Relaxed surfaces of Be5Te3Se2 (I-4m2)

Miller indices refer to the conventional cell with roughly a = 3.9 Å, c = 27.3 Å. A slab's termination, or an adsorbate's site, needn't be the most stable one. Unless it was free, the lattice is the bulk crystal's, which may come from another functional.

A (1 1 10) slab (30 Be, 12 Se and 18 Te atoms), relaxed in r2SCAN:
60
Lattice="5.4746 0 0 0 19.2936 0 0 0 24.2832" pbc="T T F"
Te 4.058 13.244 6.898
Te 4.083 17.344 6.879
Te 4.108 2.099 7.148
Se 4.114 9.297 7.395
Be 5.139 15.293 7.494
Be 5.163 0.038 7.613
Se 4.15 5.725 7.61
Be 5.056 11.221 7.701
Be 5.288 3.949 8.032
Be 5.195 7.543 8.071
Be 2.813 13.339 9.006
Be 2.833 17.355 8.996
Te 1.441 15.349 9.058
Te 1.461 0.054 9.174
Be 2.783 9.318 9.196
Te 1.431 11.343 9.172
Be 2.866 2.044 9.275
Be 2.826 5.656 9.408
Se 1.453 7.488 9.404
Se 1.472 3.835 9.453
Te 4.156 13.399 11.074
Be 0.069 15.392 11.077
Te 4.172 17.388 11.053
Be 0.09 0.088 11.198
Se 4.19 1.918 11.173
Be 0.061 7.418 11.239
Te 4.158 9.421 11.218
Be 0.069 11.411 11.196
Be 0.082 3.746 11.29
Se 4.18 5.578 11.273
Se 1.443 -0.001 13.011
Be 2.819 1.831 12.993
Be 2.798 17.453 13.044
Se 1.452 3.659 13.11
Be 2.827 5.489 13.085
Be 2.807 13.46 13.088
Te 1.42 15.45 13.065
Te 1.435 7.483 13.23
Be 2.807 9.479 13.207
Te 1.418 11.472 13.21
Se 4.209 1.743 14.831
Se 4.19 17.383 14.88
Be 0.088 19.215 14.875
Be 0.129 3.533 15.009
Te 4.198 5.523 15.109
Te 4.168 13.528 15.111
Be 0.046 15.553 15.087
Te 4.178 9.522 15.225
Be 0.096 7.515 15.288
Be 0.075 11.532 15.277
Be 2.458 17.327 16.212
Be 2.55 1.628 16.251
Be 2.319 13.65 16.582
Be 2.426 5.539 16.67
Se 1.412 19.146 16.674
Be 2.401 9.578 16.789
Se 1.376 15.574 16.888
Te 1.371 3.478 17.135
Te 1.345 7.527 17.404
Te 1.321 11.627 17.385

A (100) slab (30 Be, 12 Se and 18 Te atoms), relaxed in r2SCAN:
60
Lattice="3.8711 0 0 0 27.1973 0 0 0 23.9378" pbc="T T F"
Te 1.936 6.802 6.794
Te 1.936 23.358 6.925
Te 1.936 17.42 6.97
Se 1.936 1.109 7.185
Se 1.936 12.539 7.194
Be 0 5.639 7.44
Be 0 22.179 7.542
Be 0 11.551 7.563
Be 0 0.204 7.738
Be 0 16.344 7.763
Be 1.936 8.158 8.846
Te 0 9.611 8.929
Be 1.936 2.364 9.023
Te 0 3.835 8.979
Be 1.936 18.851 8.955
Te 0 20.313 9.013
Be 1.936 24.6 9.047
Be 1.936 13.583 9.162
Se 0 25.812 9.208
Se 0 14.802 9.282
Be 0 5.317 10.918
Te 1.936 6.762 10.876
Se 1.936 1.17 10.981
Be 0 11.008 10.975
Se 1.936 12.252 11.002
Te 1.936 17.531 11.043
Be 0 21.709 11.045
Te 1.936 23.15 11.02
Be 0 16.069 11.135
Be 0 27.111 11.064
Be 1.936 2.471 12.803
Te 0 3.932 12.895
Be 1.936 8.11 12.893
Te 0 9.551 12.918
Be 1.936 13.512 12.874
Se 0 25.851 12.935
Se 0 14.769 12.956
Be 1.936 18.916 13.019
Be 1.936 24.607 12.963
Te 0 20.361 13.062
Se 1.936 1.204 14.656
Se 1.936 12.214 14.73
Be 0 27.181 14.776
Te 1.936 6.714 14.924
Be 0 11.002 14.89
Be 0 15.963 14.915
Be 0 5.253 14.982
Te 1.936 17.433 14.959
Te 1.936 23.21 15.009
Be 0 21.757 15.091
Be 1.936 2.746 16.175
Be 1.936 13.803 16.2
Be 1.936 8.58 16.395
Be 1.936 25.149 16.374
Be 1.936 19.238 16.498
Se 0 26.138 16.744
Se 0 14.707 16.753
Te 0 3.821 16.968
Te 0 9.759 17.013
Te 0 20.4 17.144

A (101) slab (15 Be, 6 Se and 9 Te atoms), relaxed in r2SCAN with the first 10 atoms held:
30
Lattice="3.8711 0 0 -1.9356 13.7357 0 0 0 25.1761" pbc="T T F"
Be 0 4.753 10.962
Te 1.936 6.186 11.166
Be 0 10.488 11.779
Se 1.936 11.703 11.952
Be 1.936 1.612 12.47
Te 0 3.05 12.675
Be 1.936 7.346 13.287
Te 0 8.776 13.49
Be 1.936 12.645 14.041
Se 1.936 0.123 14.214
Te 1.936 6.833 7.07
Be 0 5.629 7.529
Se 1.936 12.343 8.143
Be 0 11.317 8.408
Te 0 3.533 8.661
Be 1.936 2.35 9.234
Be 1.936 7.851 9.356
Te 0 9.273 9.585
Be 1.936 13.134 10.234
Se 1.936 0.623 10.449
Be 0 4.168 14.944
Te 1.936 5.645 15.034
Be 0 9.913 15.695
Se 1.936 11.113 15.675
Be 1.936 1.209 16.355
Te 0 2.595 16.69
Be 1.936 7.257 16.786
Be 1.936 12.574 17.314
Te 0 8.335 17.565
Se 0 13.355 17.957

A (118) slab (50 Be, 20 Se and 30 Te atoms), relaxed in r2SCAN with the first 40 atoms held:
100
Lattice="10.9491 0 0 2.7373 17.4587 0 0 0 24.9204" pbc="T T F"
Be 2.737 3.725 10.486
Be 8.212 3.725 10.486
Se 1.369 1.912 10.783
Se 6.843 1.912 10.783
Be 2.737 0.097 11.079
Be 8.212 0.097 11.079
Te 4.106 15.566 11.234
Te 9.58 15.566 11.234
Be 5.475 13.582 11.394
Be 10.949 13.582 11.394
Te 4.106 11.596 11.552
Te 9.58 11.596 11.552
Be 5.475 9.611 11.711
Be 10.949 9.611 11.711
Te 4.106 7.627 11.871
Te 9.58 7.627 11.871
Be 5.475 5.637 12.025
Be 10.949 5.637 12.025
Se 4.106 3.822 12.322
Se 9.58 3.822 12.322
Be 5.475 2.009 12.618
Be 10.949 2.009 12.618
Se 4.106 0.195 12.915
Se 9.58 0.195 12.915
Be 2.737 15.839 13.211
Be 8.212 15.839 13.211
Te 6.843 13.849 13.366
Te 12.318 13.849 13.366
Be 2.737 11.866 13.526
Be 8.212 11.866 13.526
Te 6.843 9.88 13.684
Te 12.318 9.88 13.684
Be 2.737 7.894 13.843
Be 8.212 7.894 13.843
Te 1.369 5.911 14.003
Te 6.843 5.911 14.003
Be 2.737 3.92 14.158
Be 8.212 3.92 14.158
Se 1.369 2.106 14.454
Se 6.843 2.106 14.454
Te 9.787 15.043 7.019
Te 3.607 15.109 7.003
Te 3.93 11.017 7.336
Te 9.406 10.968 7.361
Be 12.121 15.192 7.644
Be 10.506 12.98 7.814
Be 4.819 13.171 7.797
Se 4.048 7.146 8.094
Se 9.516 7.123 8.093
Be 4.983 9.09 8.277
Be 10.454 9.055 8.285
Se 4.063 3.577 8.692
Se 9.545 3.566 8.672
Be 5.102 5.44 8.926
Be 10.584 5.433 8.921
Te 6.761 17.331 8.919
Te 12.21 17.383 8.98
Be 8.291 15.452 9.121
Be 2.811 15.496 9.238
Be 10.714 1.902 9.342
Te 6.77 13.426 9.266
Be 5.162 1.85 9.379
Te 12.291 13.309 9.43
Be 2.793 11.327 9.466
Be 8.17 11.404 9.452
Te 6.833 9.381 9.723
Te 12.313 9.367 9.721
Be 2.719 7.347 9.88
Be 8.192 7.354 9.883
Se 1.384 5.534 10.224
Se 6.863 5.538 10.225
Be 2.758 0.333 14.757
Be 8.219 0.326 14.758
Se 4.122 15.97 15.004
Se 9.588 15.953 15.008
Be 10.865 14.103 15.368
Be 5.474 14.18 15.356
Te 4.085 12.149 15.458
Be 5.161 6.017 15.635
Be 10.557 6.089 15.586
Te 9.505 12.049 15.642
Be 5.558 9.937 15.691
Be 5.169 2.181 15.847
Be 10.631 2.207 15.834
Be 11.022 10.01 15.801
Te 3.992 8.061 15.963
Te 9.492 8.117 16.011
Te 3.966 4.143 16.34
Te 9.435 4.162 16.315
Be 7.84 16.069 16.311
Be 13.306 16.104 16.292
Se 4.07 0.479 16.563
Se 9.539 0.504 16.551
Be 7.482 12.382 16.994
Be 2.204 12.549 16.951
Se 12.211 14.447 17.127
Se 6.732 14.402 17.154
Be 3.902 10.316 17.266
Te 6.333 10.451 17.911
Te 12.516 10.509 17.876
